Relaxed crystal structures

Ti2Pt2AlSb (I-42d), relaxed in r2SCAN:
{"group": "I-42d", "cell": {"a": 6.091, "c": 12.174}, "sites": [["Al", "4a", 0, 0, 0], ["Sb", "4b", 0, 0, 0.5], ["Ti", "8c", 0, 0, 0.2446], ["Pt", "8d", 0.2363, 0.25, 0.125]]}

Ti8Al2SbN4 (Pmm2), relaxed in r2SCAN:
{"group": "Pmm2", "cell": {"a": 3.013, "b": 13.483, "c": 5.179}, "sites": [["Sb", "1a", 0, 0, 0.3333], ["Ti", "2g", 0, 0.1632, 0.6745], ["Ti", "2h", 0.5, 0.1648, 0.1579], ["N", "2g", 0, 0.2507, 0.001], ["N", "2h", 0.5, 0.2451, 0.4991], ["Ti", "2g", 0, 0.3342, 0.3345], ["Ti", "2h", 0.5, 0.3342, 0.8323], ["Al", "1b", 0, 0.5, 0.6672], ["Al", "1d", 0.5, 0.5, 0.1688]]}

Ti8Al2SbN4 (Pmm2), no spin, relaxed in r2SCAN:
{"group": "Pmm2", "cell": {"a": 3.013, "b": 13.569, "c": 5.158}, "sites": [["Sb", "1a", 0, 0, 0], ["Ti", "2g", 0, 0.1653, 0.6595], ["Ti", "2h", 0.5, 0.1654, 0.1595], ["N", "2g", 0, 0.2514, -0.0085], ["N", "2h", 0.5, 0.2474, 0.495], ["Ti", "2g", 0, 0.3347, 0.3277], ["Ti", "2h", 0.5, 0.3357, 0.8257], ["Al", "1b", 0, 0.5, 0.6621], ["Al", "1d", 0.5, 0.5, 0.1633]]}

Ti3Ru3AlBi (I-4m2), relaxed in r2SCAN:
{"group": "I-4m2", "cell": {"a": 4.357, "c": 30.568}, "sites": [["Ru", "2a", 0, 0, 0], ["Ru", "2b", 0, 0, 0.5], ["Al", "4f", 0, 0.5, 0.0488], ["Ti", "4f", 0, 0.5, 0.9538], ["Ru", "4e", 0, 0, 0.1003], ["Ru", "4e", 0, 0, 0.3994], ["Ti", "4f", 0, 0.5, 0.1446], ["Ti", "4f", 0, 0.5, 0.8544], ["Bi", "4e", 0, 0, 0.2055]]}

Ti3Ru3AlPb (I4/mmm), no spin, relaxed in r2SCAN:
{"group": "I4/mmm", "cell": {"a": 4.317, "c": 27.603}, "sites": [["Ti", "4e", 0, 0, 0.0864], ["Ti", "4e", 0, 0, 0.198], ["Ti", "4e", 0, 0, 0.4127], ["Ru", "4d", 0, 0.5, 0.25], ["Ru", "8g", 0, 0.5, 0.1383], ["Al", "4e", 0, 0, 0.3044], ["Pb", "4c", 0, 0.5, 0]]}

KTi8Al2Bi2N3 (P4/mmm), relaxed in r2SCAN:
{"group": "P4/mmm", "cell": {"a": 4.051, "c": 17.501}, "sites": [["Ti", "2f", 0, 0.5, 0], ["N", "1c", 0.5, 0.5, 0], ["Al", "2g", 0, 0, 0.1216], ["Ti", "2h", 0.5, 0.5, 0.1201], ["Ti", "4i", 0, 0.5, 0.2492], ["N", "2h", 0.5, 0.5, 0.2378], ["Bi", "2g", 0, 0, 0.369], ["K", "1d", 0.5, 0.5, 0.5]]}

KTi6Ru6Al2Bi2 (P-4m2), relaxed in r2SCAN:
{"group": "P-4m2", "cell": {"a": 4.346, "c": 16.468}, "sites": [["Ru", "1a", 0, 0, 0], ["Ru", "1b", 0.5, 0.5, 0], ["Al", "2g", 0, 0.5, 0.0908], ["Ti", "2g", 0, 0.5, 0.9139], ["Ru", "2e", 0, 0, 0.1863], ["Ru", "2f", 0.5, 0.5, 0.1877], ["Ti", "2g", 0, 0.5, 0.2693], ["Ti", "2g", 0, 0.5, 0.7287], ["Bi", "2e", 0, 0, 0.3881], ["K", "1c", 0.5, 0.5, 0.5]]}

NaTi3Ru3AlBi (I-4m2), relaxed in r2SCAN:
{"group": "I-4m2", "cell": {"a": 4.332, "c": 34.557}, "sites": [["Ru", "2a", 0, 0, 0], ["Ru", "2b", 0, 0, 0.5], ["Al", "4f", 0, 0.5, 0.0434], ["Ti", "4f", 0, 0.5, 0.9588], ["Ru", "4e", 0, 0, 0.0886], ["Ru", "4e", 0, 0, 0.4103], ["Ti", "4f", 0, 0.5, 0.1287], ["Ti", "4f", 0, 0.5, 0.8704], ["Bi", "4e", 0, 0, 0.1879], ["Na", "4e", 0, 0, 0.2853]]}

NaTi3ReRu2AlBi (I-4m2), relaxed in r2SCAN:
{"group": "I-4m2", "cell": {"a": 4.408, "c": 33.729}, "sites": [["Ru", "2a", 0, 0, 0], ["Ru", "2b", 0, 0, 0.5], ["Al", "4f", 0, 0.5, 0.0439], ["Ti", "4f", 0, 0.5, 0.9581], ["Re", "4e", 0, 0, 0.0906], ["Ru", "4e", 0, 0, 0.409], ["Ti", "4f", 0, 0.5, 0.1297], ["Ti", "4f", 0, 0.5, 0.8695], ["Bi", "4e", 0, 0, 0.1873], ["Na", "4e", 0, 0, 0.2869]]}

MgTi6Ru6Al2Bi2 (I-4m2), relaxed in PBEsol:
{"group": "I-4m2", "cell": {"a": 4.275, "c": 33.724}, "sites": [["Ru", "2a", 0, 0, 0], ["Ru", "2b", 0, 0, 0.5], ["Al", "4f", 0, 0.5, 0.0446], ["Ti", "4f", 0, 0.5, 0.9574], ["Ru", "4e", 0, 0, 0.0908], ["Ru", "4e", 0, 0, 0.408], ["Ti", "4f", 0, 0.5, 0.1331], ["Ti", "4f", 0, 0.5, 0.8669], ["Bi", "4e", 0, 0, 0.1929], ["Mg", "2c", 0, 0.5, 0.25]]}

NaTi3Ru3AlTe (I-4m2), relaxed in PBEsol:
{"group": "I-4m2", "cell": {"a": 4.261, "c": 34.426}, "sites": [["Ru", "2a", 0, 0, 0], ["Ru", "2b", 0, 0, 0.5], ["Al", "4f", 0, 0.5, 0.0438], ["Ti", "4f", 0, 0.5, 0.9583], ["Ru", "4e", 0, 0, 0.0891], ["Ru", "4e", 0, 0, 0.4093], ["Ti", "4f", 0, 0.5, 0.1305], ["Ti", "4f", 0, 0.5, 0.8689], ["Te", "4e", 0, 0, 0.1911], ["Na", "4e", 0, 0, 0.2849]]}

NaTi3Ru3AlTe (I-4m2), relaxed in r2SCAN:
{"group": "I-4m2", "cell": {"a": 4.287, "c": 34.741}, "sites": [["Ru", "2a", 0, 0, 0], ["Ru", "2b", 0, 0, 0.5], ["Al", "4f", 0, 0.5, 0.0434], ["Ti", "4f", 0, 0.5, 0.9587], ["Ru", "4e", 0, 0, 0.0888], ["Ru", "4e", 0, 0, 0.4096], ["Ti", "4f", 0, 0.5, 0.1297], ["Ti", "4f", 0, 0.5, 0.8696], ["Te", "4e", 0, 0, 0.1916], ["Na", "4e", 0, 0, 0.285]]}

NaTi3Ru2IrAlBi (I-4m2), relaxed in PBEsol:
{"group": "I-4m2", "cell": {"a": 4.251, "c": 35.266}, "sites": [["Ru", "2a", 0, 0, 0], ["Ru", "2b", 0, 0, 0.5], ["Al", "4f", 0, 0.5, 0.0428], ["Ti", "4f", 0, 0.5, 0.9592], ["Ru", "4e", 0, 0, 0.0872], ["Ir", "4e", 0, 0, 0.412], ["Ti", "4f", 0, 0.5, 0.13], ["Ti", "4f", 0, 0.5, 0.8698], ["Bi", "4e", 0, 0, 0.1881], ["Na", "4e", 0, 0, 0.2829]]}

NaTi3Ru2IrAlBi (I-4m2), relaxed in r2SCAN:
{"group": "I-4m2", "cell": {"a": 4.276, "c": 35.517}, "sites": [["Ru", "2a", 0, 0, 0], ["Ru", "2b", 0, 0, 0.5], ["Al", "4f", 0, 0.5, 0.0427], ["Ti", "4f", 0, 0.5, 0.9595], ["Ru", "4e", 0, 0, 0.0869], ["Ir", "4e", 0, 0, 0.4118], ["Ti", "4f", 0, 0.5, 0.1294], ["Ti", "4f", 0, 0.5, 0.87], ["Bi", "4e", 0, 0, 0.1883], ["Na", "4e", 0, 0, 0.2828]]}

KTi6Ru6Al2Bi2 (P-4m2), relaxed in r2SCAN:
{"group": "P-4m2", "cell": {"a": 4.323, "c": 16.717}, "sites": [["Ru", "1a", 0, 0, 0], ["Ru", "1b", 0.5, 0.5, 0], ["Ti", "2g", 0, 0.5, 0.0934], ["Ti", "2g", 0, 0.5, 0.9097], ["Ru", "2e", 0, 0, 0.183], ["Ru", "2f", 0.5, 0.5, 0.1845], ["Al", "2g", 0, 0.5, 0.2715], ["Ti", "2g", 0, 0.5, 0.7268], ["Bi", "2e", 0, 0, 0.3873], ["K", "1c", 0.5, 0.5, 0.5]]}

KTi6Ru6Al2Bi2 (Amm2), relaxed in r2SCAN:
{"group": "Amm2", "cell": {"a": 4.354, "b": 4.347, "c": 34.664}, "sites": [["Ru", "2a", 0, 0, -0.0001], ["Ru", "2b", 0.5, 0, 0.5], ["Al", "2a", 0, 0, 0.5431], ["Al", "2b", 0.5, 0, 0.957], ["Ti", "2a", 0, 0, 0.4592], ["Ti", "2b", 0.5, 0, 0.041], ["Ru", "2a", 0, 0, 0.0882], ["Ru", "2a", 0, 0, 0.9117], ["Ru", "2b", 0.5, 0, 0.5889], ["Ru", "2b", 0.5, 0, 0.4112], ["Ti", "2a", 0, 0, 0.6275], ["Ti", "2b", 0.5, 0, 0.8722], ["Ti", "2a", 0, 0, 0.3717], ["Ti", "2b", 0.5, 0, 0.1287], ["Bi", "2a", 0, 0, 0.1842], ["Bi", "2a", 0, 0, 0.8179], ["K", "2b", 0.5, 0, 0.7366]]}

KTi6Ru6Al2Bi2 (Pmm2), relaxed in r2SCAN:
{"group": "Pmm2", "cell": {"a": 4.335, "b": 4.321, "c": 16.64}, "sites": [["Ru", "1a", 0, 0, 0.0004], ["Ru", "1d", 0.5, 0.5, 0], ["Ti", "1b", 0, 0.5, 0.093], ["Ti", "1c", 0.5, 0, 0.087], ["Ru", "1a", 0, 0, 0.1827], ["Ru", "1d", 0.5, 0.5, 0.1837], ["Al", "1b", 0, 0.5, 0.2712], ["Ti", "1c", 0.5, 0, 0.2719], ["Bi", "1a", 0, 0, 0.3865], ["K", "1d", 0.5, 0.5, 0.4993], ["Bi", "1a", 0, 0, 0.611], ["Ti", "1c", 0.5, 0, 0.7308], ["Ti", "1b", 0, 0.5, 0.727], ["Ru", "1a", 0, 0, 0.8146], ["Ru", "1d", 0.5, 0.5, 0.8127], ["Al", "1c", 0.5, 0, 0.9082], ["Ti", "1b", 0, 0.5, 0.9103]]}
